Relaxed crystal structures

CsOs2P2 (I4/mmm), relaxed in r2SCAN:
{"group": "I4/mmm", "cell": {"a": 3.985, "c": 14.351}, "sites": [["Cs", "2a", 0, 0, 0], ["Os", "4d", 0, 0.5, 0.25], ["P", "4e", 0, 0, 0.3346]]}

CsCu2P4 (I4/mmm), relaxed in r2SCAN:
{"group": "I4/mmm", "cell": {"a": 6.577, "c": 6.35}, "sites": [["Cs", "2a", 0, 0, 0], ["Cu", "4d", 0, 0.5, 0.25], ["P", "8j", 0.2613, 0.5, 0]]}

CsAg2P4 (I4/mmm), relaxed in r2SCAN:
{"group": "I4/mmm", "cell": {"a": 6.882, "c": 6.874}, "sites": [["Cs", "2a", 0, 0, 0], ["Ag", "4d", 0, 0.5, 0.25], ["P", "8j", 0.2746, 0.5, 0]]}

CsNiZnP4 (I-4m2), relaxed in r2SCAN:
{"group": "I-4m2", "cell": {"a": 6.559, "c": 6.369}, "sites": [["Cs", "2a", 0, 0, 0], ["Ni", "2c", 0, 0.5, 0.25], ["Zn", "2d", 0, 0.5, 0.75], ["P", "8i", 0.2416, 0, 0.5185]]}

CsCuZnP4 (I-4m2), no spin, relaxed in r2SCAN:
{"group": "I-4m2", "cell": {"a": 6.557, "c": 6.675}, "sites": [["Cs", "2a", 0, 0, 0], ["Cu", "2c", 0, 0.5, 0.25], ["Zn", "2d", 0, 0.5, 0.75], ["P", "8i", 0.2427, 0, 0.5099]]}

Cs2Cu3Si3P6 (R32), relaxed in r2SCAN:
{"group": "R32", "cell": {"a": 9.369, "c": 11.222}, "sites": [["Cs", "6c", 0, 0, 0.2613], ["Si", "9d", 0.7616, 0, 0], ["Cu", "9e", 0.2565, 0, 0.5], ["P", "9d", 0.2455, 0, 0], ["P", "9e", 0.7441, 0, 0.5]]}

Cs2Zn3Al3P6 (R32), no spin, relaxed in r2SCAN:
{"group": "R32", "cell": {"a": 9.644, "c": 11.765}, "sites": [["Cs", "6c", 0, 0, 0.2575], ["Al", "9d", 0.7532, 0, 0], ["Zn", "9e", 0.2528, 0, 0.5], ["P", "9d", 0.247, 0, 0], ["P", "9e", 0.747, 0, 0.5]]}

Cs2Zn3Al3P6 (R32), relaxed in r2SCAN:
{"group": "R32", "cell": {"a": 9.644, "c": 11.765}, "sites": [["Cs", "6c", 0, 0, 0.2575], ["Al", "9d", 0.7532, 0, 0], ["Zn", "9e", 0.2528, 0, 0.5], ["P", "9d", 0.247, 0, 0], ["P", "9e", 0.747, 0, 0.5]]}
